Relaxed surfaces of Ag3Au2 (C2/m)

Miller indices refer to the conventional cell with roughly a = 9.3 Å, b = 4.1 Å, c = 6.6 Å, beta = 134.6°. A slab's termination, or an adsorbate's site, needn't be the most stable one. Unless it was free, the lattice is the bulk crystal's, which may come from another functional.

A (31-1) slab (9 Ag and 6 Au atoms), relaxed in RPBE:
15
Lattice="5.1444 0 0 -2.5666 7.4343 0 0 0 19.2652" pbc="T T F"
Ag 3.429 0.013 7.202
Ag 0.85 1.478 7.169
Au 3.426 2.989 7.235
Ag 0.847 4.471 7.16
Au -1.728 5.928 7.228
Ag 0 0 9.633
Au 2.558 1.481 9.626
Ag 0.023 2.979 9.616
Ag 2.555 4.456 9.649
Au 0.02 5.953 9.639
Au 4.305 1.506 12.037
Au -0.848 4.445 12.03
Ag 1.731 2.963 12.105
Ag 1.727 5.956 12.096
Ag -0.851 7.421 12.063

A (31-1) slab with CO added as an adsorbate (9 Ag, 6 Au, 1 C and 1 O atoms), relaxed in RPBE with the first 10 atoms held:
17
Lattice="5.1444 0 0 -2.5666 7.4343 0 0 0 19.2652" pbc="T T F"
Ag 0.85 1.478 5.919
Ag 0.847 4.471 5.91
Ag 3.429 0.013 5.952
Au 3.426 2.989 5.985
Au -1.728 5.928 5.978
Ag 0 0 8.383
Au 2.558 1.481 8.376
Ag 0.023 2.979 8.366
Ag 2.555 4.456 8.399
Au 0.02 5.953 8.389
Ag 1.703 0.08 10.812
Au 4.296 1.482 10.764
Ag 1.72 2.97 10.77
Au -0.829 4.534 10.772
Ag 1.723 6.032 10.801
C -0.942 4.443 12.79
O -0.971 4.369 13.939

A (31-1) slab with CO added as an adsorbate (9 Ag, 6 Au, 1 C and 1 O atoms), relaxed in RPBE with the first 10 atoms held:
17
Lattice="5.1444 0 0 -2.5666 7.4343 0 0 0 19.2652" pbc="T T F"
Ag 0.85 1.478 5.919
Ag 0.847 4.471 5.91
Ag 3.429 0.013 5.952
Au 3.426 2.989 5.985
Au -1.728 5.928 5.978
Ag 0 0 8.383
Au 2.558 1.481 8.376
Ag 0.023 2.979 8.366
Ag 2.555 4.456 8.399
Au 0.02 5.953 8.389
Ag 1.695 2.994 10.81
Au -0.865 4.444 10.77
Ag 1.743 5.894 10.814
Au 4.368 1.54 10.884
Ag -0.893 7.38 10.865
C 3.144 0.808 12.482
O 3.169 0.801 13.646

A (31-1) slab (12 Ag and 8 Au atoms), relaxed in r2SCAN:
20
Lattice="5.0406 0 0 -2.4891 7.252 0 0 0 21.5353" pbc="T T F"
Ag 0.845 1.429 7.201
Au 3.375 2.894 7.234
Ag 0.856 4.34 7.186
Au -1.667 5.772 7.227
Ag 0.876 7.244 7.215
Ag 5.036 0.001 9.582
Au 2.514 1.44 9.592
Ag 0.019 2.9 9.588
Ag 2.52 4.345 9.593
Au 0.031 5.792 9.599
Ag 1.658 0.007 11.947
Au 4.204 1.467 11.943
Au -0.843 4.367 11.936
Ag 1.709 5.813 11.942
Ag 1.681 2.906 11.954
Au 3.342 0.013 14.301
Ag 0.832 1.478 14.334
Ag 3.353 2.915 14.321
Au 0.855 4.387 14.308
Ag -1.669 5.819 14.349

A (31-1) slab with H added as an adsorbate (24 Ag, 16 Au and 1 H atoms), relaxed in r2SCAN with the first 20 atoms held:
41
Lattice="2.5515 7.252 0 -10.0812 0 0 0 0 21.5353" pbc="T T F"
Ag -4.184 4.34 5.936
Ag 0.856 4.34 5.936
Ag -9.236 1.429 5.951
Ag -4.196 1.429 5.951
Au -6.706 2.894 5.984
Au -1.665 2.894 5.984
Au -6.708 5.772 5.977
Au -1.667 5.772 5.977
Ag -4.165 7.244 5.965
Ag 0.876 7.244 5.965
Ag -5.045 0.001 8.332
Ag -0.004 0.001 8.332
Au -7.567 1.44 8.342
Au -2.527 1.44 8.342
Ag -5.021 2.9 8.338
Ag 0.019 2.9 8.338
Ag -7.561 4.345 8.343
Ag -2.521 4.345 8.343
Au -5.009 5.792 8.349
Au 0.031 5.792 8.349
Ag -8.429 0.016 10.699
Ag -3.397 0.015 10.689
Au -5.885 1.469 10.702
Au -0.825 1.483 10.7
Ag -8.396 2.91 10.684
Ag -3.354 2.906 10.701
Au -5.893 4.362 10.693
Au -0.828 4.383 10.711
Ag -3.337 5.81 10.681
Ag 1.702 5.808 10.703
Au -1.716 0.006 13.019
Au -4.175 7.249 13.039
Ag -9.266 1.456 13.106
Ag -4.219 1.473 13.086
Ag -6.717 2.902 13.099
Ag -1.728 2.899 13.079
Au -4.197 4.378 13.054
Au 0.826 4.412 13.115
Ag -6.692 5.84 13.08
Ag -1.677 5.818 13.092
H -8.547 3.125 14.038

A (31-1) slab with H added as an adsorbate (24 Ag, 16 Au and 1 H atoms), relaxed in r2SCAN with the first 20 atoms held:
41
Lattice="2.5515 7.252 0 -10.0812 0 0 0 0 21.5353" pbc="T T F"
Ag -4.184 4.34 5.936
Ag 0.856 4.34 5.936
Ag -9.236 1.429 5.951
Ag -4.196 1.429 5.951
Au -6.706 2.894 5.984
Au -1.665 2.894 5.984
Au -6.708 5.772 5.977
Au -1.667 5.772 5.977
Ag -4.165 7.244 5.965
Ag 0.876 7.244 5.965
Ag -5.045 0.001 8.332
Ag -0.004 0.001 8.332
Au -7.567 1.44 8.342
Au -2.527 1.44 8.342
Ag -5.021 2.9 8.338
Ag 0.019 2.9 8.338
Ag -7.561 4.345 8.343
Ag -2.521 4.345 8.343
Au -5.009 5.792 8.349
Au 0.031 5.792 8.349
Ag -8.421 0.009 10.696
Ag -3.381 0.009 10.697
Au -0.849 1.447 10.725
Au -5.872 1.464 10.687
Ag -8.401 2.919 10.718
Ag -3.351 2.91 10.701
Au -5.877 4.368 10.683
Au -0.827 4.376 10.691
Ag -3.32 5.813 10.694
Ag 1.717 5.814 10.684
Au -6.722 0.026 13.049
Au -1.673 0.072 13.078
Ag -9.219 1.491 13.077
Ag -4.209 1.492 13.07
Ag -6.704 2.919 13.067
Ag -1.689 2.923 13.065
Au 0.882 4.344 13.106
Au -4.179 4.396 13.06
Ag -6.665 5.831 13.085
Ag -1.681 5.827 13.106
H 0.543 5.868 14.031

A (11-2) slab (12 Ag and 8 Au atoms), relaxed in r2SCAN:
20
Lattice="5.0288 0 0 2.4853 7.2831 0 0 0 21.5246" pbc="T T F"
Ag 5.012 0.003 7.213
Ag 2.492 1.477 7.21
Au 5.009 2.915 7.229
Au 2.498 4.375 7.219
Ag 4.996 5.8 7.187
Au 3.319 -0.001 9.57
Au 0.823 1.456 9.6
Ag 3.328 2.909 9.596
Ag 5.835 4.382 9.59
Ag 3.305 5.837 9.573
Ag 4.151 1.459 11.935
Ag 1.628 2.932 11.928
Au 4.134 4.386 11.925
Ag 1.652 0.004 11.952
Au 6.666 5.842 11.954
Ag 4.989 0.041 14.337
Au 2.458 1.467 14.306
Au 4.977 2.926 14.295
Ag 2.465 4.364 14.315
Ag 4.973 5.838 14.312

A (11-2) slab with H added as an adsorbate (24 Ag, 16 Au and 1 H atoms), relaxed in r2SCAN with the first 20 atoms held:
41
Lattice="-2.5436 7.2831 0 -10.0577 0 0 0 0 21.5246" pbc="T T F"
Ag -10.09 5.8 5.937
Ag -5.061 5.8 5.937
Ag -5.045 0.003 5.963
Ag -0.016 0.003 5.963
Ag -7.566 1.477 5.96
Ag -2.537 1.477 5.96
Au -10.078 2.915 5.979
Au -5.049 2.915 5.979
Au -7.559 4.375 5.969
Au -2.531 4.375 5.969
Au -6.739 -0.001 8.32
Au -1.71 -0.001 8.32
Au -9.235 1.456 8.35
Au -4.206 1.456 8.35
Ag -6.729 2.909 8.346
Ag -1.7 2.909 8.346
Ag -9.252 4.382 8.34
Ag -4.223 4.382 8.34
Ag -11.782 5.837 8.323
Ag -6.753 5.837 8.323
Ag -3.38 0.005 10.705
Ag -5.896 1.429 10.703
Ag -0.868 1.446 10.684
Ag -8.425 2.942 10.694
Ag -3.403 2.93 10.678
Au -10.954 4.378 10.674
Au -5.933 4.38 10.673
Au -8.418 5.843 10.705
Au -3.421 5.837 10.738
Ag -10.95 7.276 10.698
Au -7.587 1.439 13.04
Au -2.532 1.475 13.036
Au -5.061 2.867 13.029
Ag -10.132 5.825 13.049
Ag -0.031 0.036 13.085
Au -10.088 2.919 13.065
Ag -2.561 4.352 13.079
Ag -5.066 5.819 13.107
Ag -5.062 0.036 13.168
Ag -7.595 4.318 13.152
H -6.78 5.811 13.978

A (11-2) slab with H added as an adsorbate (24 Ag, 16 Au and 1 H atoms), relaxed in r2SCAN with the first 20 atoms held:
41
Lattice="-2.5436 7.2831 0 -10.0577 0 0 0 0 21.5246" pbc="T T F"
Ag -10.09 5.8 5.937
Ag -5.061 5.8 5.937
Ag -5.045 0.003 5.963
Ag -0.016 0.003 5.963
Ag -7.566 1.477 5.96
Ag -2.537 1.477 5.96
Au -10.078 2.915 5.979
Au -5.049 2.915 5.979
Au -7.559 4.375 5.969
Au -2.531 4.375 5.969
Au -6.739 -0.001 8.32
Au -1.71 -0.001 8.32
Au -9.235 1.456 8.35
Au -4.206 1.456 8.35
Ag -6.729 2.909 8.346
Ag -1.7 2.909 8.346
Ag -9.252 4.382 8.34
Ag -4.223 4.382 8.34
Ag -11.782 5.837 8.323
Ag -6.753 5.837 8.323
Ag -8.406 0 10.694
Ag -5.888 1.484 10.707
Ag -0.873 1.46 10.682
Ag -8.434 2.927 10.674
Ag -3.414 2.927 10.685
Au -10.976 4.383 10.689
Au -5.929 4.387 10.672
Au -8.423 5.846 10.692
Au -3.399 5.84 10.708
Ag -5.917 7.271 10.71
Au -2.55 1.422 13.035
Au -7.584 1.467 13.045
Au -10.109 2.905 13.048
Ag -7.626 4.37 13.046
Ag -10.068 0.044 13.069
Ag -5.074 0.027 13.066
Au -5.118 2.875 13.148
Ag -2.544 4.349 13.104
Ag -10.123 5.832 13.055
Ag -5.085 5.853 13.108
H -4.367 4.205 13.993

A (11-2) slab with H added as an adsorbate (24 Ag, 16 Au and 1 H atoms), relaxed in r2SCAN with the first 20 atoms held:
41
Lattice="-2.5436 7.2831 0 -10.0577 0 0 0 0 21.5246" pbc="T T F"
Ag -10.09 5.8 5.937
Ag -5.061 5.8 5.937
Ag -5.045 0.003 5.963
Ag -0.016 0.003 5.963
Ag -7.566 1.477 5.96
Ag -2.537 1.477 5.96
Au -10.078 2.915 5.979
Au -5.049 2.915 5.979
Au -7.559 4.375 5.969
Au -2.531 4.375 5.969
Au -6.739 -0.001 8.32
Au -1.71 -0.001 8.32
Au -9.235 1.456 8.35
Au -4.206 1.456 8.35
Ag -6.729 2.909 8.346
Ag -1.7 2.909 8.346
Ag -9.252 4.382 8.34
Ag -4.223 4.382 8.34
Ag -11.782 5.837 8.323
Ag -6.753 5.837 8.323
Ag -8.421 0.001 10.722
Ag -5.907 1.45 10.677
Ag -0.87 1.437 10.697
Ag -8.433 2.926 10.675
Ag -3.41 2.943 10.689
Au -10.972 4.386 10.695
Au -5.921 4.39 10.695
Au -8.429 5.841 10.706
Au -3.391 5.843 10.681
Ag -5.913 7.274 10.714
Au -2.573 1.495 13.03
Au -10.106 2.906 13.04
Ag -5.052 0.023 13.076
Au -7.605 1.444 13.06
Au -5.111 2.882 13.052
Ag -7.591 4.351 13.073
Ag -10.081 5.828 13.067
Ag -5.076 5.827 13.116
Ag -0.031 0.048 13.172
Ag -2.551 4.349 13.153
H -3.34 5.829 14.028

A (11-2) slab with H added as an adsorbate (24 Ag, 16 Au and 1 H atoms), relaxed in r2SCAN with the first 20 atoms held:
41
Lattice="-2.5436 7.2831 0 -10.0577 0 0 0 0 21.5246" pbc="T T F"
Ag -10.09 5.8 5.937
Ag -5.061 5.8 5.937
Ag -5.045 0.003 5.963
Ag -0.016 0.003 5.963
Ag -7.566 1.477 5.96
Ag -2.537 1.477 5.96
Au -10.078 2.915 5.979
Au -5.049 2.915 5.979
Au -7.559 4.375 5.969
Au -2.531 4.375 5.969
Au -6.739 -0.001 8.32
Au -1.71 -0.001 8.32
Au -9.235 1.456 8.35
Au -4.206 1.456 8.35
Ag -6.729 2.909 8.346
Ag -1.7 2.909 8.346
Ag -9.252 4.382 8.34
Ag -4.223 4.382 8.34
Ag -11.782 5.837 8.323
Ag -6.753 5.837 8.323
Ag -8.415 0.005 10.695
Ag -5.902 1.474 10.698
Ag -0.883 1.462 10.68
Ag -8.44 2.937 10.682
Ag -3.421 2.931 10.681
Au -10.967 4.387 10.674
Au -5.924 4.353 10.706
Au -3.406 5.843 10.71
Au -8.42 5.852 10.699
Ag -5.935 7.281 10.701
Au -7.636 1.465 13.036
Au -2.559 1.456 13.027
Au -10.135 2.929 13.049
Ag -0.051 0.043 13.081
Ag -5.087 0.056 13.075
Au -5.121 2.977 13.091
Ag -7.655 4.39 13.069
Ag -2.57 4.381 13.066
Ag -10.139 5.851 13.052
Ag -5.109 5.873 13.065
H -4.872 2.96 14.668

A (201) slab (18 Ag and 12 Au atoms), relaxed in r2SCAN+rVV10:
30
Lattice="4.0863 0 0 2.0431 10.1668 0 0 0 24.6536" pbc="T T F"
Ag 4.088 1.97 7.196
Ag 2.043 4.055 7.213
Ag 4.086 6.148 7.216
Au 2.042 8.165 7.265
Au 4.088 10.14 7.25
Ag 2.042 2.031 9.224
Au 4.087 4.052 9.191
Au 2.044 6.09 9.237
Ag 4.087 0.005 9.286
Ag 4.086 8.12 9.295
Au 2.044 0.004 11.311
Au 4.085 2.06 11.293
Ag 2.043 4.062 11.28
Ag 4.086 6.066 11.296
Ag 2.044 8.109 11.314
Ag 4.086 0.009 13.34
Au 4.086 8.114 13.343
Ag 2.043 2.052 13.358
Ag 4.086 4.056 13.374
Au 2.044 6.058 13.36
Au 4.085 2.028 15.416
Ag 4.087 6.087 15.43
Ag 2.043 8.113 15.368
Ag 4.086 10.165 15.358
Au 2.043 4.066 15.462
Ag 2.044 1.97 17.437
Ag 4.086 4.063 17.44
Au 4.085 8.145 17.403
Au 2.044 10.12 17.388
Ag 2.042 6.148 17.458

A (11-3) slab (42 Ag and 28 Au atoms), relaxed in r2SCAN+rVV10:
70
Lattice="4.9956 0 0 -1.7017 20.7926 0 0 0 25.8782" pbc="T T F"
Ag 4.945 0.141 7.365
Ag 2.449 1.496 7.626
Ag 1.63 11.909 7.683
Au -0.039 2.888 7.899
Au -0.882 13.261 7.971
Au 2.471 4.264 8.209
Au 1.62 14.659 8.208
Ag -0.03 5.632 8.484
Ag -0.884 16.025 8.476
Ag 2.463 7.032 8.802
Ag 1.606 17.416 8.791
Ag -0.043 8.436 9.106
Ag -0.919 18.819 9.092
Au 2.437 9.81 9.394
Au 1.549 20.173 9.422
Au -0.092 11.195 9.771
Au 0.816 0.836 9.897
Ag 3.313 2.254 10.206
Ag 2.443 12.631 10.214
Ag 0.806 3.689 10.512
Ag -0.043 14.081 10.532
Ag 3.303 5.115 10.811
Ag 2.446 15.512 10.81
Au 0.791 6.52 11.106
Au -0.071 16.919 11.102
Au 3.289 7.94 11.437
Au 2.429 18.33 11.462
Ag 0.785 9.34 11.766
Ag -0.074 19.712 11.804
Ag 4.107 0.322 12.144
Ag 3.277 10.73 12.129
Ag 1.605 1.741 12.471
Ag 0.75 12.133 12.455
Au 4.105 3.161 12.782
Au 3.249 13.555 12.774
Au 1.626 4.585 13.097
Au 0.78 14.983 13.104
Ag 4.126 6.005 13.407
Ag 3.28 16.405 13.423
Ag 1.624 7.424 13.734
Ag 0.753 17.808 13.749
Ag 4.104 8.826 14.074
Ag 3.245 19.198 14.112
Au 1.601 10.208 14.417
Au 0.74 20.598 14.441
Au -0.055 1.225 14.772
Au -0.895 11.619 14.776
Ag 2.429 2.63 15.067
Ag 1.584 13.026 15.068
Ag -0.923 14.457 15.346
Ag -0.07 4.056 15.366
Ag 2.418 5.492 15.672
Ag 1.587 15.907 15.664
Au -0.08 6.91 15.981
Au -0.874 17.344 16.107
Au 2.481 8.365 16.456
Au 1.592 18.728 16.484
Ag -0.047 9.72 16.787
Ag -0.923 20.102 16.772
Ag 3.269 0.714 17.076
Ag 2.424 11.122 17.087
Ag 0.766 2.114 17.394
Ag -0.082 12.514 17.402
Au 3.26 3.482 17.669
Au 2.41 13.879 17.67
Au -0.084 15.277 17.908
Au 0.775 4.858 17.979
Ag 2.4 16.63 18.195
Ag 3.282 6.249 18.253
Ag 0.786 7.604 18.513

A (51-2) slab (21 Ag and 14 Au atoms), relaxed in r2SCAN+rVV10:
35
Lattice="5.0076 0 0 -0.8062 10.3678 0 0 0 25.5477" pbc="T T F"
Ag 2.487 9.723 7.355
Au -0.014 8.359 7.635
Ag 2.5 6.974 7.864
Au 0.004 5.604 8.211
Ag 2.503 4.221 8.48
Ag 0.007 2.841 8.789
Au 2.519 1.452 9.095
Ag 0.036 0.084 9.415
Au 1.684 9.001 9.888
Ag 4.156 7.582 10.203
Ag 1.668 6.163 10.502
Au 4.151 4.75 10.808
Ag 1.657 3.344 11.105
Au 4.174 1.938 11.45
Ag 1.652 0.561 11.796
Ag 3.366 9.536 12.135
Au 0.841 8.122 12.458
Ag 3.335 6.701 12.774
Au 0.82 5.281 13.089
Ag 3.303 3.867 13.413
Ag 0.815 2.474 13.752
Au 3.302 1.097 14.098
Ag 0.005 10.059 14.443
Au 2.518 8.653 14.739
Ag -0.007 7.24 15.046
Ag 2.513 5.821 15.344
Au -0.023 4.402 15.659
Ag 2.431 2.951 16.133
Au -0.051 1.583 16.453
Ag 2.461 0.194 16.759
Ag 4.166 9.182 17.067
Au 1.658 7.799 17.337
Ag 4.169 6.429 17.683
Au 1.675 5.044 17.913
Ag 4.182 3.68 18.193

A (11-3) slab (21 Ag and 14 Au atoms), relaxed in r2SCAN+rVV10 with the first 13 atoms held:
35
Lattice="4.9956 0 0 -0.8509 10.3963 0 0 0 25.5516" pbc="T T F"
Ag 3.292 5.109 10.806
Au 0.788 6.517 11.13
Au 3.29 7.927 11.469
Ag 0.786 9.335 11.793
Ag 4.127 0.349 12.119
Ag 1.621 1.76 12.446
Au 4.112 3.168 12.77
Au 1.619 4.578 13.108
Ag 4.111 5.986 13.432
Ag 1.605 7.396 13.759
Ag 4.094 8.807 14.086
Au 1.59 10.215 14.409
Au -0.052 1.229 14.748
Ag 4.952 0.125 7.354
Ag 2.457 1.483 7.607
Au -0.033 2.879 7.888
Au 2.471 4.252 8.196
Ag -0.032 5.62 8.486
Ag 2.456 7.015 8.805
Ag -0.063 8.413 9.101
Au 2.408 9.773 9.419
Au 0.825 0.843 9.874
Ag 3.319 2.258 10.184
Ag 0.807 3.696 10.504
Ag 2.428 2.63 15.06
Ag -0.081 4.056 15.356
Ag 2.425 5.497 15.672
Au -0.033 6.948 16.104
Au 2.44 8.33 16.462
Ag -0.073 9.704 16.741
Ag 3.268 0.709 17.056
Ag 0.76 2.097 17.386
Au 3.25 3.467 17.667
Au 0.756 4.866 17.91
Ag 3.24 6.225 18.188

A (21-1) slab (42 Ag and 28 Au atoms), relaxed in r2SCAN+rVV10:
70
Lattice="7.6625 0 0 -3.3353 14.6105 0 0 0 25.0497" pbc="T T F"
Ag 7.593 0.03 7.377
Ag 2.648 12.267 7.626
Ag 0.519 4.972 7.668
Au 6.567 2.606 7.928
Au 1.014 9.933 7.943
Au 4.929 0.261 8.15
Au -0.534 7.555 8.164
Ag 5.491 5.202 8.41
Ag -0.043 12.529 8.385
Ag -1.678 10.117 8.649
Ag 3.852 2.843 8.674
Ag 2.228 0.482 8.978
Ag 4.393 7.756 8.975
Au 2.796 5.411 9.27
Au -2.72 12.697 9.259
Au 3.32 10.328 9.541
Au 1.18 3.046 9.582
Ag 1.7 7.971 9.862
Ag 7.173 0.717 10.01
Ag 0.033 5.667 10.287
Ag 2.173 12.971 10.281
Ag 6.034 3.33 10.606
Ag 0.534 10.623 10.584
Au 4.381 0.974 10.883
Au -1.101 8.274 10.882
Au 4.914 5.9 11.159
Au -0.594 13.205 11.15
Ag -2.224 10.852 11.414
Ag 3.287 3.545 11.459
Ag 3.815 8.498 11.726
Ag 1.665 1.205 11.771
Ag 2.187 6.149 12.071
Ag 4.351 13.443 12.076
Au 0.54 3.798 12.401
Au 2.717 11.09 12.36
Au 1.073 8.725 12.649
Au 6.559 1.432 12.689
Ag -0.574 6.373 12.978
Ag 1.589 13.689 12.973
Ag 5.461 4.024 13.324
Ag -0.052 11.317 13.278
Ag 3.838 1.67 13.636
Ag -1.674 8.977 13.591
Au 4.362 6.622 13.891
Au -1.128 13.927 13.9
Au 2.714 4.248 14.168
Au 4.894 11.548 14.166
Ag 3.242 9.192 14.444
Ag 1.079 1.899 14.466
Ag 1.581 6.855 14.762
Ag 3.767 14.161 14.769
Ag 2.103 11.805 15.04
Ag -0.087 4.552 15.188
Au 5.956 2.194 15.509
Au 0.433 9.476 15.468
Au -1.183 7.112 15.78
Au 0.998 14.435 15.791
Ag 4.883 4.766 16.074
Ag -0.615 12.04 16.072
Ag 3.291 2.405 16.401
Ag 5.424 9.679 16.376
Ag 3.785 7.32 16.64
Ag -1.679 14.603 16.664
Au 2.147 4.967 16.886
Au 4.346 12.261 16.899
Au 0.599 2.589 17.107
Au 2.708 9.916 17.122
Ag 6.627 0.255 17.424
Ag 1.094 7.55 17.382
Ag 1.683 12.492 17.673

A (011) slab (21 Ag and 14 Au atoms), relaxed in r2SCAN+rVV10:
35
Lattice="7.6189 0 0 2.2073 7.3377 0 0 0 24.7575" pbc="T T F"
Ag 1.022 3.095 7.37
Au 7.004 0.805 7.679
Ag 7.644 5.75 7.874
Au 5.973 3.41 8.111
Ag 4.323 1.036 8.402
Ag 4.922 5.965 8.676
Au 3.285 3.615 8.938
Ag 1.676 1.211 9.316
Au 2.258 6.186 9.573
Ag 8.196 3.874 9.98
Ag 6.534 1.505 10.321
Au 7.089 6.493 10.564
Ag 5.434 4.111 10.851
Au 3.8 1.746 11.173
Ag 4.362 6.72 11.452
Ag 2.734 4.355 11.756
Au 1.085 1.993 12.087
Ag 9.26 6.966 12.379
Au 7.609 4.6 12.671
Ag 5.961 2.239 13.002
Ag 6.539 7.211 13.306
Au 4.894 4.847 13.585
Ag 3.261 2.483 13.906
Au 1.605 0.1 14.194
Ag 2.16 5.088 14.437
Ag 8.117 2.72 14.778
Au 6.436 0.408 15.184
Ag 7.018 5.383 15.441
Au 5.409 2.979 15.819
Ag 3.772 0.629 16.081
Ag 4.372 5.557 16.355
Au 2.721 3.183 16.647
Ag 1.05 0.844 16.883
Au 9.31 5.789 17.079
Ag 7.672 3.498 17.387

A (31-4) slab (24 Ag and 16 Au atoms), relaxed in r2SCAN+rVV10:
40
Lattice="7.6389 0 0 0.5365 7.6437 0 0 0 25.7814" pbc="T T F"
Ag 6.051 2.374 7.374
Au 7.177 4.95 7.647
Ag 8.131 7.621 7.85
Au 1.106 2.632 8.09
Ag 2.195 5.317 8.338
Ag 2.692 0.363 8.608
Au 3.776 3.026 8.889
Ag 4.876 5.688 9.105
Au 5.359 0.68 9.486
Ag 6.476 3.373 9.899
Ag 7.586 6.068 10.168
Au 0.505 1.075 10.448
Ag 1.61 3.745 10.711
Au 2.713 6.407 10.946
Ag 3.245 1.436 11.282
Ag 4.323 4.11 11.567
Au 5.415 6.763 11.863
Ag 5.96 1.773 12.181
Au 7.051 4.433 12.462
Ag 0.516 7.105 12.748
Ag 1.058 2.145 13.033
Au 2.162 4.818 13.32
Ag 3.253 7.477 13.601
Au 3.798 2.488 13.918
Ag 4.89 5.141 14.214
Ag 5.431 0.171 14.499
Au 6.5 2.844 14.835
Ag 7.603 5.505 15.071
Au 0.532 0.532 15.333
Ag 1.627 3.182 15.614
Ag 2.737 5.877 15.883
Au 3.317 0.926 16.295
Ag 4.337 3.563 16.676
Au 5.437 6.225 16.892
Ag 5.984 1.244 17.173
Ag 7.018 3.933 17.444
Au 0.468 6.618 17.692
Ag 1.082 1.63 17.932
Au 2.036 4.301 18.135
Ag 3.162 6.876 18.407

A (21-1) slab (21 Ag and 14 Au atoms), relaxed in r2SCAN+rVV10 with the first 13 atoms held:
35
Lattice="7.6189 0 0 -2.176 7.347 0 0 0 24.7429" pbc="T T F"
Au 1.637 1.066 10.548
Au 4.372 0.172 10.845
Ag 4.915 6.619 11.15
Ag 0.016 5.723 11.457
Ag 2.735 4.827 11.764
Au 5.454 3.928 12.069
Au 0.57 3.034 12.367
Ag 3.289 2.134 12.672
Ag 6.009 1.238 12.979
Ag 1.11 0.342 13.286
Au 1.653 6.789 13.591
Au 4.387 5.895 13.888
Ag -0.512 4.996 14.193
Ag 4.357 3.545 7.368
Au -0.553 2.638 7.653
Au 2.16 1.822 7.859
Ag 4.874 0.892 8.105
Ag -2.168 7.339 8.359
Ag 0.562 6.474 8.683
Au 3.277 5.601 8.971
Au 6.023 4.74 9.265
Ag 1.124 3.841 9.58
Ag 3.811 2.89 9.979
Ag 6.538 1.977 10.294
Ag 2.201 4.074 14.465
Ag 4.932 3.153 14.752
Au 0.017 2.217 15.168
Au 2.733 1.323 15.476
Ag 5.473 0.47 15.776
Ag -1.605 6.943 16.087
Ag 1.138 6.052 16.365
Au 3.854 5.166 16.615
Au -1.049 4.266 16.848
Ag 1.658 3.396 17.116
Ag 4.388 2.539 17.371

A (51-1) slab (42 Ag and 28 Au atoms), relaxed in r2SCAN+rVV10:
70
Lattice="7.6467 0 0 1.1278 15.1961 0 0 0 24.6605" pbc="T T F"
Ag 7.533 0.013 7.379
Ag 7.651 12.533 7.639
Ag 7.055 4.921 7.653
Au 5.953 2.301 7.909
Au 6.534 9.903 7.939
Au 6.001 14.846 8.14
Au 5.487 7.27 8.154
Ag 4.366 4.614 8.381
Ag 4.936 12.209 8.376
Ag 3.257 1.95 8.624
Ag 3.837 9.549 8.618
Ag 2.75 6.903 8.896
Ag 3.304 14.484 8.89
Au 1.674 4.272 9.186
Au 2.244 11.84 9.189
Au 1.167 9.217 9.448
Au 0.609 1.647 9.509
Ag 7.728 6.608 9.777
Ag 8.269 14.14 9.891
Ag 6.585 3.916 10.177
Ag 7.148 11.5 10.185
Ag 5.454 1.249 10.488
Ag 6.033 8.848 10.474
Au 4.923 6.202 10.743
Au 5.464 13.8 10.756
Au 3.804 3.551 11.015
Au 4.377 11.154 11.023
Ag 2.716 0.908 11.294
Ag 3.276 8.514 11.264
Ag 2.188 5.867 11.568
Ag 2.761 13.452 11.603
Ag 1.082 3.2 11.888
Ag 1.646 10.803 11.88
Au 7.614 0.561 12.193
Au 8.192 8.167 12.165
Au 7.104 5.523 12.468
Au 7.654 13.113 12.496
Ag 5.989 2.883 12.773
Ag 6.553 10.477 12.78
Ag 4.883 0.217 13.092
Ag 5.438 7.828 13.057
Ag 4.355 5.176 13.366
Ag 4.923 12.766 13.397
Au 3.267 2.532 13.645
Au 3.822 10.126 13.638
Au 2.735 7.479 13.904
Au 3.277 15.078 13.917
Ag 1.618 4.835 14.172
Ag 2.166 12.432 14.186
Ag 0.487 2.168 14.484
Ag 1.051 9.78 14.476
Ag 7.576 7.139 14.769
Ag 8.118 14.672 14.883
Au 6.462 4.437 15.152
Au 7.032 12.063 15.213
Au 5.398 1.811 15.475
Au 5.955 9.44 15.472
Ag 4.895 6.796 15.771
Ag 5.449 14.377 15.764
Ag 3.814 4.133 16.036
Ag 4.363 11.731 16.042
Ag 2.705 1.47 16.28
Ag 3.263 9.071 16.284
Au 2.198 6.434 16.521
Au 2.712 14.01 16.506
Au 1.665 11.376 16.721
Au 1.118 3.782 16.751
Ag 7.663 1.163 17.008
Ag 8.195 8.747 17.022
Ag 7.185 6.071 17.281
